Relaxed surfaces of Nb6I13F (Aea2)

Miller indices refer to the conventional cell with roughly a = 12.3 Å, b = 14.6 Å, c = 15.2 Å. A slab's termination, or an adsorbate's site, needn't be the most stable one. Unless it was free, the lattice is the bulk crystal's, which may come from another functional.

A (010) slab with CO added as an adsorbate (1 C, 4 F, 52 I, 24 Nb and 1 O atoms), relaxed in r2SCAN+rVV10 with the first 40 atoms held:
82
Lattice="12.1559 0 0 0 15.346 0 0 0 28.8405" pbc="T T F"
I 0.349 1.867 6.116
I 5.729 9.54 6.116
I 6.032 5.77 6.156
I 0.046 13.443 6.156
I 2.754 7.386 7.528
I 3.324 15.059 7.528
I 3.567 3.495 7.579
I 2.511 11.168 7.579
Nb 11.246 0.09 7.928
Nb 6.988 7.763 7.928
I 9.186 2.011 8
I 9.048 9.684 8
I 9.173 5.948 8.065
I 9.061 13.621 8.065
Nb 1.459 1.501 8.675
Nb 4.906 6.014 8.716
Nb 4.619 9.174 8.675
Nb 1.172 13.687 8.716
I 0.185 3.901 9.415
I 5.892 11.574 9.415
F 6.262 4.637 9.49
F 11.972 12.31 9.49
Nb 10.85 1.665 10.232
Nb 7.447 6.169 10.24
Nb 7.384 9.338 10.232
Nb 10.787 13.842 10.24
I 3.137 1.684 10.903
I 3.271 5.611 10.92
I 2.941 9.357 10.903
I 2.807 13.284 10.92
Nb 0.888 0.016 11.004
Nb 5.19 7.689 11.004
I 8.802 0.114 11.417
I 9.057 3.873 11.423
I 9.432 7.787 11.417
I 9.177 11.546 11.423
I 12.029 1.972 12.759
I 6.366 5.878 12.822
I 6.205 9.645 12.759
I 11.868 13.551 12.822
I 0.31 5.866 13.504
I 5.767 13.547 13.504
I 5.94 1.968 13.572
I 0.126 9.659 13.566
I 2.709 0.124 14.916
I 2.977 3.891 14.924
I 3.344 7.803 14.927
I 3.065 11.551 14.901
Nb 11.215 7.679 15.238
Nb 6.95 0.005 15.323
I 9.206 1.66 15.417
I 9.351 5.582 15.417
I 8.999 9.351 15.439
I 8.863 13.267 15.4
Nb 4.763 1.663 16.1
Nb 1.354 6.22 16.12
Nb 1.269 9.301 16.124
Nb 4.688 13.839 16.086
F 5.866 12.301 16.836
I 6.269 3.888 16.913
F 0.203 4.665 16.859
I 11.956 11.552 16.924
Nb 7.534 1.484 17.65
Nb 11.011 6.055 17.608
Nb 10.735 9.128 17.648
Nb 7.234 13.67 17.607
I 3.144 5.902 18.232
I 3.105 2.008 18.336
I 3.012 9.758 18.263
I 2.961 13.633 18.264
Nb 5.161 0.083 18.399
Nb 1.037 7.768 18.626
I 9.65 3.478 18.728
I 8.564 11.142 18.732
I 8.846 7.377 18.805
I 9.391 15.035 18.794
I 6.429 1.853 20.211
I 12.053 5.687 20.184
I 11.732 9.598 20.234
I 6.107 13.427 20.167
C 2.137 7.817 20.495
O 2.711 7.839 21.475

A (010) slab with CO added as an adsorbate (1 C, 4 F, 52 I, 24 Nb and 1 O atoms), relaxed in r2SCAN+rVV10 with the first 40 atoms held:
82
Lattice="12.1559 0 0 0 15.346 0 0 0 28.8405" pbc="T T F"
I 0.349 1.867 6.116
I 5.729 9.54 6.116
I 6.032 5.77 6.156
I 0.046 13.443 6.156
I 2.754 7.386 7.528
I 3.324 15.059 7.528
I 3.567 3.495 7.579
I 2.511 11.168 7.579
Nb 11.246 0.09 7.928
Nb 6.988 7.763 7.928
I 9.186 2.011 8
I 9.048 9.684 8
I 9.173 5.948 8.065
I 9.061 13.621 8.065
Nb 1.459 1.501 8.675
Nb 4.906 6.014 8.716
Nb 4.619 9.174 8.675
Nb 1.172 13.687 8.716
I 0.185 3.901 9.415
I 5.892 11.574 9.415
F 6.262 4.637 9.49
F 11.972 12.31 9.49
Nb 10.85 1.665 10.232
Nb 7.447 6.169 10.24
Nb 7.384 9.338 10.232
Nb 10.787 13.842 10.24
I 3.137 1.684 10.903
I 3.271 5.611 10.92
I 2.941 9.357 10.903
I 2.807 13.284 10.92
Nb 0.888 0.016 11.004
Nb 5.19 7.689 11.004
I 8.802 0.114 11.417
I 9.057 3.873 11.423
I 9.432 7.787 11.417
I 9.177 11.546 11.423
I 12.029 1.972 12.759
I 6.366 5.878 12.822
I 6.205 9.645 12.759
I 11.868 13.551 12.822
I 0.279 5.875 13.524
I 5.799 13.55 13.521
I 5.947 1.972 13.585
I 0.129 9.643 13.583
I 2.724 0.106 14.923
I 2.967 3.865 14.919
I 3.353 7.778 14.924
I 3.11 11.538 14.915
Nb 6.967 0.02 15.342
Nb 11.266 7.693 15.341
I 9.21 1.696 15.446
I 9.339 5.623 15.43
I 9.023 9.369 15.443
I 8.893 13.296 15.429
Nb 4.765 1.662 16.111
Nb 1.364 6.166 16.104
Nb 1.311 9.335 16.108
Nb 4.713 13.839 16.101
I 6.251 3.902 16.929
F 0.175 4.639 16.856
I 11.982 11.576 16.927
F 5.901 12.31 16.853
Nb 10.979 6.02 17.631
Nb 7.253 13.691 17.63
Nb 7.529 1.506 17.672
Nb 10.703 9.18 17.67
I 3.097 2.001 18.341
I 3.09 5.94 18.279
I 2.98 9.675 18.336
I 2.985 13.611 18.273
Nb 5.163 0.087 18.415
Nb 0.913 7.763 18.416
I 9.63 3.507 18.773
I 8.836 7.401 18.823
I 8.603 11.18 18.771
I 9.396 15.071 18.823
I 6.412 1.868 20.229
I 12.108 5.776 20.19
I 11.822 9.547 20.228
I 6.12 13.441 20.189
C 2.858 11.129 21.777
O 2.563 12.217 21.764

A (010) slab (4 F, 52 I and 24 Nb atoms), relaxed in HSE06+D4 with the first 40 atoms held:
80
Lattice="12.1559 0 0 0 15.346 0 0 0 28.8405" pbc="T T F"
I 0.349 1.867 6.116
I 5.729 9.54 6.116
I 6.032 5.77 6.156
I 0.046 13.443 6.156
I 2.754 7.386 7.528
I 3.324 15.059 7.528
I 3.567 3.495 7.579
I 2.511 11.168 7.579
Nb 11.246 0.09 7.928
Nb 6.988 7.763 7.928
I 9.186 2.011 8
I 9.048 9.684 8
I 9.173 5.948 8.065
I 9.061 13.621 8.065
Nb 1.459 1.501 8.675
Nb 4.906 6.014 8.716
Nb 4.619 9.174 8.675
Nb 1.172 13.687 8.716
I 0.185 3.901 9.415
I 5.892 11.574 9.415
F 6.262 4.637 9.49
F 11.972 12.31 9.49
Nb 10.85 1.665 10.232
Nb 7.447 6.169 10.24
Nb 7.384 9.338 10.232
Nb 10.787 13.842 10.24
I 3.137 1.684 10.903
I 3.271 5.611 10.92
I 2.941 9.357 10.903
I 2.807 13.284 10.92
Nb 0.888 0.016 11.004
Nb 5.19 7.689 11.004
I 8.802 0.114 11.417
I 9.057 3.873 11.423
I 9.432 7.787 11.417
I 9.177 11.546 11.423
I 12.029 1.972 12.759
I 6.366 5.878 12.822
I 6.205 9.645 12.759
I 11.868 13.551 12.822
I 5.906 1.958 13.549
I 0.309 5.887 13.499
I 0.172 9.631 13.549
I 5.769 13.56 13.499
I 2.737 0.099 14.92
I 2.96 3.859 14.916
I 3.341 7.772 14.92
I 3.118 11.532 14.916
Nb 6.953 0.028 15.272
I 9.356 5.661 15.346
Nb 11.281 7.701 15.272
I 8.878 13.334 15.346
I 9.158 1.714 15.355
I 9.076 9.387 15.355
Nb 4.767 1.651 16.066
Nb 1.351 6.176 16.067
Nb 1.311 9.324 16.066
Nb 4.727 13.849 16.067
I 6.24 3.885 16.849
F 0.156 4.658 16.797
I 11.993 11.558 16.849
F 5.922 12.331 16.797
Nb 10.965 6.043 17.544
Nb 7.269 13.716 17.544
Nb 7.522 1.511 17.58
Nb 10.712 9.184 17.58
I 3.039 5.944 18.242
I 3.039 13.617 18.242
I 3.14 1.989 18.293
I 2.938 9.662 18.293
Nb 5.19 0.091 18.359
Nb 0.888 7.764 18.359
I 9.596 3.539 18.643
I 8.638 11.212 18.643
I 8.83 7.433 18.696
I 9.404 15.106 18.696
I 6.448 1.872 20.126
I 12.041 5.801 20.099
I 11.786 9.545 20.126
I 6.193 13.474 20.099

A (010) slab with CO added as an adsorbate (1 C, 4 F, 52 I, 24 Nb and 1 O atoms), relaxed in HSE06+D4 with the first 40 atoms held:
82
Lattice="12.1559 0 0 0 15.346 0 0 0 28.8405" pbc="T T F"
I 0.349 1.867 6.116
I 5.729 9.54 6.116
I 6.032 5.77 6.156
I 0.046 13.443 6.156
I 2.754 7.386 7.528
I 3.324 15.059 7.528
I 3.567 3.495 7.579
I 2.511 11.168 7.579
Nb 11.246 0.09 7.928
Nb 6.988 7.763 7.928
I 9.186 2.011 8
I 9.048 9.684 8
I 9.173 5.948 8.065
I 9.061 13.621 8.065
Nb 1.459 1.501 8.675
Nb 4.906 6.014 8.716
Nb 4.619 9.174 8.675
Nb 1.172 13.687 8.716
I 0.185 3.901 9.415
I 5.892 11.574 9.415
F 6.262 4.637 9.49
F 11.972 12.31 9.49
Nb 10.85 1.665 10.232
Nb 7.447 6.169 10.24
Nb 7.384 9.338 10.232
Nb 10.787 13.842 10.24
I 3.137 1.684 10.903
I 3.271 5.611 10.92
I 2.941 9.357 10.903
I 2.807 13.284 10.92
Nb 0.888 0.016 11.004
Nb 5.19 7.689 11.004
I 8.802 0.114 11.417
I 9.057 3.873 11.423
I 9.432 7.787 11.417
I 9.177 11.546 11.423
I 12.029 1.972 12.759
I 6.366 5.878 12.822
I 6.205 9.645 12.759
I 11.868 13.551 12.822
I 5.884 1.975 13.522
I 0.324 5.889 13.468
I 0.18 9.663 13.515
I 5.748 13.573 13.467
I 2.718 0.115 14.901
I 2.94 3.885 14.912
I 3.33 7.794 14.914
I 3.101 11.546 14.889
Nb 6.94 0.039 15.236
Nb 11.228 7.714 15.159
I 9.144 1.727 15.317
I 9.34 5.662 15.325
I 9.059 9.416 15.332
I 8.868 13.346 15.31
Nb 4.756 1.661 16.045
Nb 4.713 13.863 16.04
Nb 1.325 6.238 16.07
Nb 1.272 9.302 16.065
I 6.232 3.894 16.82
F 0.152 4.703 16.786
I 11.985 11.559 16.827
F 5.908 12.344 16.766
Nb 7.512 1.521 17.544
Nb 10.98 6.109 17.508
Nb 10.745 9.165 17.54
Nb 7.258 13.729 17.508
I 3.068 5.907 18.19
I 2.973 9.744 18.21
I 3.026 13.636 18.221
Nb 5.184 0.103 18.334
I 3.133 1.997 18.279
Nb 0.992 7.787 18.541
I 9.591 3.553 18.598
I 8.614 11.213 18.6
I 8.831 7.458 18.663
I 9.396 15.117 18.658
I 6.449 1.885 20.098
I 11.961 5.751 20.083
I 11.706 9.626 20.112
I 6.192 13.483 20.07
C 2.065 7.826 20.429
O 2.62 7.842 21.413
